Relaxed structures from a DFT study of Ru(EtCp)2 adsorbed on bare NiAl(110)

They can include metastable forms and reference structures, such as a clean host or a free molecule. Learned potentials proposed many of the starting structures, and made any amorphous part.

A slab (Al32C14H18Ni32Ru), relaxed in r2SCAN+rVV10 with the first 32 atoms held:
97
Lattice="11.4299 0 0 -5.7149 8.0822 0 0 0 30" pbc="T T F"
Al 1.429 0 5
Al 4.286 0 5
Al 7.144 0 5
Al 10.001 0 5
Ni 0 2.021 5
Ni 2.857 2.021 5
Ni 5.715 2.021 5
Ni 8.572 2.021 5
Al -1.429 4.041 5
Al 1.429 4.041 5
Al 4.286 4.041 5
Al 7.144 4.041 5
Ni -2.857 6.062 5
Ni 0 6.062 5
Ni 2.857 6.062 5
Ni 5.715 6.062 5
Ni 0 0 7.021
Ni 2.857 0 7.021
Ni 5.715 0 7.021
Ni 8.572 0 7.021
Al -1.429 2.021 7.021
Al 1.429 2.021 7.021
Al 4.286 2.021 7.021
Al 7.144 2.021 7.021
Ni -2.857 4.041 7.021
Ni 0 4.041 7.021
Ni 2.857 4.041 7.021
Ni 5.715 4.041 7.021
Al -4.286 6.062 7.021
Al -1.429 6.062 7.021
Al 1.429 6.062 7.021
Al 4.286 6.062 7.021
Al 1.429 0.001 9.041
Al 4.288 0.001 9.039
Al 7.144 0.001 9.044
Al 10.001 0.001 9.041
Ni 0.003 2.021 9.016
Ni 2.855 2.021 9.015
Ni 5.717 2.021 9.014
Ni 8.573 2.021 9.016
Al -1.429 4.041 9.04
Al 1.43 4.041 9.041
Al 4.288 4.041 9.039
Al 7.145 4.041 9.045
Ni -2.857 6.061 9.011
Ni 0 6.062 9.01
Ni 2.859 6.063 9.012
Ni 5.715 6.061 9.012
Ni 0.002 0 10.945
Ni 5.712 0.003 10.95
Ni 0 4.042 10.941
Ni 2.861 4.045 10.94
Ni 5.713 4.042 10.95
Ni -2.854 8.081 10.94
Ni 8.574 0.002 10.951
Ni -2.853 4.04 10.951
Al -1.425 2.019 11.139
Al 4.286 2.025 11.132
Al 7.145 2.022 11.145
Al -4.285 6.059 11.139
Al -1.426 6.061 11.135
Al 1.429 6.067 11.137
Al 4.288 6.064 11.137
Al 1.431 2.021 11.169
H 2.886 0.147 13.511
H 0.283 3.876 13.55
H 2.966 4.037 13.707
H 0.218 0.005 13.826
H 5.199 0.375 14.003
H -1.993 3.652 14.173
C 2.361 0.189 14.456
C 0.863 3.855 14.462
C 2.288 3.941 14.544
C 0.943 0.112 14.621
H 4.947 1.979 14.697
C 5.278 0.961 14.923
H 9.746 2.061 14.873
C -2.013 3.078 15.103
H 6.334 0.991 15.198
Ru 1.644 2.033 15.418
H 8.379 3.041 15.439
C 2.97 0.315 15.743
C 0.331 3.752 15.785
C 2.65 3.897 15.923
C 0.662 0.186 16.018
C 4.436 0.355 16.04
C -1.116 3.708 16.163
H -0.933 7.412 16.232
H 3.653 3.949 16.319
H -1.458 4.733 16.357
H 11.113 0.149 16.473
C 1.909 0.313 16.707
C 1.446 3.779 16.686
H 4.592 0.906 16.972
H -1.216 3.17 17.111
H 2.038 0.394 17.777
H 1.38 3.719 17.762

A slab (Al32C14H18Ni32Ru), relaxed in r2SCAN+rVV10 with the first 32 atoms held:
97
Lattice="11.4299 0 0 -5.7149 8.0822 0 0 0 30" pbc="T T F"
Al 1.429 0 5
Al 4.286 0 5
Al 7.144 0 5
Al 10.001 0 5
Ni 0 2.021 5
Ni 2.857 2.021 5
Ni 5.715 2.021 5
Ni 8.572 2.021 5
Al -1.429 4.041 5
Al 1.429 4.041 5
Al 4.286 4.041 5
Al 7.144 4.041 5
Ni -2.857 6.062 5
Ni 0 6.062 5
Ni 2.857 6.062 5
Ni 5.715 6.062 5
Ni 0 0 7.021
Ni 2.857 0 7.021
Ni 5.715 0 7.021
Ni 8.572 0 7.021
Al -1.429 2.021 7.021
Al 1.429 2.021 7.021
Al 4.286 2.021 7.021
Al 7.144 2.021 7.021
Ni -2.857 4.041 7.021
Ni 0 4.041 7.021
Ni 2.857 4.041 7.021
Ni 5.715 4.041 7.021
Al -4.286 6.062 7.021
Al -1.429 6.062 7.021
Al 1.429 6.062 7.021
Al 4.286 6.062 7.021
Al 1.428 0 9.044
Al 4.283 0 9.039
Al 7.146 -0.001 9.04
Al 10.002 0 9.043
Ni 0 2.02 9.018
Ni 2.855 2.021 9.011
Ni 5.718 2.019 9.015
Ni 8.572 2.02 9.016
Al -1.429 4.04 9.043
Al 1.429 4.041 9.045
Al 4.286 4.04 9.04
Al 7.144 4.04 9.042
Ni -2.86 6.061 9.012
Ni -0.001 6.06 9.012
Ni 2.859 6.061 9.01
Ni 5.716 6.063 9.013
Ni 2.861 4.041 10.949
Ni 5.715 4.042 10.943
Ni 8.569 4.038 10.949
Ni -0.004 8.077 10.937
Ni 2.855 8.081 10.947
Ni 0.002 0.001 10.952
Ni 2.86 0 10.95
Ni -0.001 4.039 10.951
Al 1.431 2.02 11.145
Al 4.284 2.022 11.131
Al 9.998 2.018 11.145
Al -4.285 6.063 11.145
Al -1.434 6.054 11.132
Al 1.432 6.056 11.136
Al 4.286 6.066 11.133
Al 7.144 2.018 11.16
H 5.682 0.025 13.298
H 5.575 3.948 13.562
H 8.216 3.623 13.966
H 3.312 4.652 14.064
C 5.95 0.049 14.346
H 3.265 0.634 14.322
H 2.465 7.933 14.305
H 3.158 2.925 14.366
C 6.054 3.811 14.523
H -2.332 6.22 14.521
C 7.456 3.634 14.735
C 3.05 3.911 14.824
C 1.554 8.031 14.879
H 1.999 4.061 15.075
H -3.847 6.838 15.181
C 3.528 0.167 15.277
C -2.763 6.833 15.316
C 5.015 0.165 15.422
Ru 6.406 1.865 15.488
C 5.39 3.794 15.79
H 3.076 0.779 16.064
C 7.672 3.508 16.139
C 3.937 4.043 16.054
H -2.543 6.341 16.266
C 1.445 8.08 16.303
H 3.829 5.055 16.466
C 5.775 0.129 16.635
H 8.626 3.367 16.624
H 3.595 3.361 16.84
C 6.402 3.601 16.787
H 2.265 8.032 17.004
H 5.367 0.193 17.634
H 6.227 3.545 17.851

A slab (Al32C14H18Ni32Ru), relaxed in r2SCAN+rVV10 with the first 32 atoms held:
97
Lattice="11.4299 0 0 -5.7149 8.0822 0 0 0 30" pbc="T T F"
Al 1.429 0 5
Al 4.286 0 5
Al 7.144 0 5
Al 10.001 0 5
Ni 0 2.021 5
Ni 2.857 2.021 5
Ni 5.715 2.021 5
Ni 8.572 2.021 5
Al -1.429 4.041 5
Al 1.429 4.041 5
Al 4.286 4.041 5
Al 7.144 4.041 5
Ni -2.857 6.062 5
Ni 0 6.062 5
Ni 2.857 6.062 5
Ni 5.715 6.062 5
Ni 0 0 7.021
Ni 2.857 0 7.021
Ni 5.715 0 7.021
Ni 8.572 0 7.021
Al -1.429 2.021 7.021
Al 1.429 2.021 7.021
Al 4.286 2.021 7.021
Al 7.144 2.021 7.021
Ni -2.857 4.041 7.021
Ni 0 4.041 7.021
Ni 2.857 4.041 7.021
Ni 5.715 4.041 7.021
Al -4.286 6.062 7.021
Al -1.429 6.062 7.021
Al 1.429 6.062 7.021
Al 4.286 6.062 7.021
Al 1.429 0 9.044
Al 4.287 0 9.044
Al 7.142 0 9.041
Al 10.002 0.001 9.041
Ni 0.001 2.021 9.014
Ni 2.858 2.02 9.013
Ni 5.715 2.02 9.011
Ni 8.571 2.022 9.012
Al -1.428 4.041 9.044
Al 1.428 4.041 9.043
Al 4.287 4.042 9.04
Al 7.144 4.042 9.043
Ni -2.856 6.062 9.015
Ni -0.001 6.061 9.015
Ni 2.855 6.062 9.014
Ni 5.716 6.062 9.011
Ni 5.719 0.001 10.95
Ni 8.57 0.003 10.943
Ni 2.859 4.041 10.945
Ni 5.713 4.045 10.946
Ni -0.001 0.001 10.951
Ni 2.857 0.001 10.952
Ni -2.859 4.043 10.95
Ni 0.003 4.041 10.952
Al -1.429 2.026 11.134
Al 1.43 2.021 11.143
Al 4.289 2.019 11.138
Al 7.14 2.025 11.139
Al -4.285 6.063 11.137
Al -1.427 6.062 11.146
Al 1.427 6.059 11.145
Al 4.286 6.063 11.133
H 2.896 7.945 13.418
H 3.257 4.169 13.629
H 5.877 4.952 13.879
H 5.637 7.809 14.012
H 5.909 2.463 14.245
H 7.523 3.164 14.415
H -0.284 1.397 14.473
C 2.878 7.955 14.501
C 3.314 4.285 14.704
C 11.123 0.371 14.869
C 6.52 3.139 14.85
C 5.902 4.537 14.894
H 0.71 7.642 14.963
C 9.734 0.075 15.342
H 1.181 4.048 15.344
C 1.718 7.798 15.317
C 4.515 4.519 15.448
H 1.759 0.381 15.513
H 6.533 5.202 15.49
C 2.214 4.214 15.611
H 6.597 2.706 15.85
Ru 3.127 6.192 15.769
C 0.767 0.225 15.938
H -4.981 7.312 16.385
C 9.262 0.037 16.695
H 0.632 0.956 16.737
C 2.133 7.9 16.679
C 4.141 4.586 16.83
C 2.728 4.397 16.931
H 1.494 7.823 17.546
H 9.87 0.153 17.578
H 4.82 4.745 17.655
H 2.15 4.396 17.843

The free adsorbate (C14H18Ru), relaxed in r2SCAN+rVV10:
33
C14H18Ru
Ru -0.001 -0.003 -0.031
C 0.72 -1.783 -1.062
C 1.306 -1.735 0.245
C 2.764 -1.718 0.583
C 3.632 -1.002 -0.444
C 0.23 -1.788 1.189
C -1.004 -1.87 0.473
C -0.699 -1.864 -0.922
H 1.259 -1.759 -1.996
H 2.888 -1.251 1.563
H 3.111 -2.753 0.689
H 3.589 -1.496 -1.416
H 4.676 -0.989 -0.128
H 3.295 0.027 -0.579
H 0.342 -1.778 2.263
H -1.989 -1.936 0.91
H -1.413 -1.917 -1.729
C -0.78 1.757 -1.055
C -1.29 1.736 0.283
C -2.726 1.732 0.703
C -3.655 1.007 -0.262
C -0.162 1.807 1.163
C 1.029 1.872 0.377
C 0.645 1.838 -0.998
H -1.371 1.715 -1.957
H -2.797 1.28 1.697
H -3.062 2.771 0.815
H -3.331 -0.026 -0.4
H -3.664 1.487 -1.242
H -4.68 1.005 0.112
H -0.212 1.819 2.242
H 2.037 1.944 0.756
H 1.313 1.873 -1.845

A slab (Al32C14H18Ni32Ru), relaxed in rev-vdW-DF2 with the first 32 atoms held:
97
Lattice="11.5225 0 0 -5.7612 8.1476 0 0 0 30.243" pbc="T T F"
Al 1.441 0 5.041
Al 4.321 0 5.041
Al 7.202 0 5.041
Al 10.082 0 5.041
Ni 0 2.037 5.041
Ni 2.88 2.037 5.041
Ni 5.761 2.037 5.041
Ni 8.641 2.037 5.041
Al -1.441 4.074 5.041
Al 1.441 4.074 5.041
Al 4.321 4.074 5.041
Al 7.202 4.074 5.041
Ni -2.88 6.111 5.041
Ni 0 6.111 5.041
Ni 2.88 6.111 5.041
Ni 5.761 6.111 5.041
Ni 0 0 7.078
Ni 2.88 0 7.078
Ni 5.761 0 7.078
Ni 8.641 0 7.078
Al -1.441 2.037 7.078
Al 1.441 2.037 7.078
Al 4.321 2.037 7.078
Al 7.202 2.037 7.078
Ni -2.88 4.074 7.078
Ni 0 4.074 7.078
Ni 2.88 4.074 7.078
Ni 5.761 4.074 7.078
Al -4.321 6.111 7.078
Al -1.441 6.111 7.078
Al 1.441 6.111 7.078
Al 4.321 6.111 7.078
Al 1.44 0.003 9.117
Al 4.323 0.002 9.115
Al 7.201 0.001 9.121
Al 10.081 0.002 9.116
Ni 0.002 2.038 9.084
Ni 2.879 2.038 9.085
Ni 5.763 2.038 9.084
Ni 8.64 2.038 9.084
Al -1.443 4.075 9.115
Al 1.441 4.074 9.116
Al 4.323 4.074 9.116
Al 7.202 4.075 9.121
Ni -2.881 6.112 9.081
Ni 0 6.112 9.081
Ni 2.881 6.113 9.082
Ni 5.761 6.112 9.082
Ni -0.001 0 11.035
Ni 2.883 0.001 11.032
Ni 5.758 0.004 11.044
Ni 8.644 0.003 11.045
Ni -2.877 4.074 11.044
Ni -0.002 4.078 11.031
Ni 2.883 4.078 11.033
Ni 5.76 4.075 11.045
Al -1.438 2.036 11.236
Al 4.319 2.042 11.237
Al 7.202 2.039 11.248
Al -4.32 6.11 11.242
Al -1.44 6.113 11.238
Al 1.44 6.116 11.24
Al 4.322 6.113 11.241
Al 1.441 2.04 11.276
H 0.188 3.95 13.64
H 2.762 0.199 13.665
H 0.072 0.065 13.892
H 2.876 4.077 13.898
H 5.081 0.46 14.249
H -2.135 3.691 14.198
C 2.203 0.237 14.6
C 0.736 3.917 14.582
C 0.775 0.165 14.718
C 2.163 3.986 14.717
H 4.814 2.047 15.006
H 9.633 2.114 14.983
C 5.125 1.009 15.203
C -2.197 3.157 15.16
H 6.177 1.016 15.526
H 8.27 3.163 15.469
Ru 1.462 2.079 15.561
C 2.771 0.346 15.914
C 0.152 3.819 15.889
C 0.446 0.225 16.11
C 2.475 3.934 16.113
C -1.312 3.812 16.221
C 4.231 0.364 16.263
H -1.643 4.859 16.367
H -1.197 7.468 16.427
H 10.968 0.183 16.535
H 3.47 3.975 16.549
C 1.674 0.339 16.845
C 1.238 3.828 16.833
H 4.359 0.879 17.23
H -1.453 3.311 17.194
H 1.766 0.403 17.927
H 1.129 3.771 17.914

A slab (Al32C14H18Ni32Ru), relaxed in vdW-DF2 with the first 32 atoms held:
97
Lattice="11.7522 0 0 -5.8761 8.3101 0 0 0 30.846" pbc="T T F"
Al 1.469 0 5.141
Al 4.407 0 5.141
Al 7.346 0 5.141
Al 10.283 0 5.141
Ni 0 2.078 5.141
Ni 2.938 2.078 5.141
Ni 5.876 2.078 5.141
Ni 8.814 2.078 5.141
Al -1.469 4.155 5.141
Al 1.469 4.155 5.141
Al 4.407 4.155 5.141
Al 7.346 4.155 5.141
Ni -2.938 6.233 5.141
Ni 0 6.233 5.141
Ni 2.938 6.233 5.141
Ni 5.876 6.233 5.141
Ni 0 0 7.219
Ni 2.938 0 7.219
Ni 5.876 0 7.219
Ni 8.814 0 7.219
Al -1.469 2.078 7.219
Al 1.469 2.078 7.219
Al 4.407 2.078 7.219
Al 7.346 2.078 7.219
Ni -2.938 4.155 7.219
Ni 0 4.155 7.219
Ni 2.938 4.155 7.219
Ni 5.876 4.155 7.219
Al -4.407 6.233 7.219
Al -1.469 6.233 7.219
Al 1.469 6.233 7.219
Al 4.407 6.233 7.219
Al 1.468 0.001 9.31
Al 4.41 0 9.309
Al 7.345 0 9.315
Al 10.281 0 9.311
Ni -0.001 2.078 9.25
Ni 2.939 2.078 9.251
Ni 5.878 2.078 9.254
Ni 8.812 2.078 9.254
Al -1.472 4.155 9.31
Al 1.47 4.155 9.309
Al 4.41 4.155 9.311
Al 7.346 4.156 9.315
Ni -2.938 6.233 9.251
Ni 0 6.233 9.251
Ni 2.939 6.233 9.253
Ni 5.876 6.232 9.253
Ni 5.873 0.002 11.285
Ni 8.815 0.001 11.286
Ni -2.935 4.154 11.285
Ni -0.001 4.157 11.272
Ni 2.94 4.157 11.275
Ni 5.876 4.155 11.285
Ni -2.936 8.309 11.272
Ni 5.875 8.308 11.276
Al -1.467 2.075 11.469
Al 1.47 2.078 11.48
Al 4.405 2.08 11.47
Al 7.345 2.078 11.484
Al -4.406 6.23 11.475
Al -1.469 6.233 11.474
Al 1.468 6.236 11.475
Al 4.407 6.233 11.478
H 2.742 0.171 14.128
H 0.292 4 14.118
H 0.069 0.03 14.436
H 2.961 4.132 14.469
H -2.094 3.675 14.616
H 5.12 0.478 14.662
C 2.218 0.185 15.072
C 0.801 3.98 15.069
C 0.792 0.109 15.233
C 2.225 4.051 15.254
H 4.924 2 15.542
H 9.834 2.159 15.511
C 5.204 0.948 15.646
C -2.196 3.213 15.602
H 6.254 0.897 15.946
H 8.502 3.271 15.884
Ru 1.5 2.079 16.093
C 2.828 0.26 16.372
C 0.17 3.902 16.359
C 0.507 0.134 16.638
C 4.309 0.24 16.686
C -1.315 3.926 16.65
C 2.487 4.02 16.664
H -1.636 4.975 16.722
H -1.245 7.502 16.769
H 11.281 0.075 17.089
H 3.458 4.074 17.131
C 1.759 0.231 17.338
C 1.223 3.923 17.342
H -1.488 3.486 17.638
H 4.465 0.686 17.673
H 1.884 0.256 18.41
H 1.078 3.894 18.412
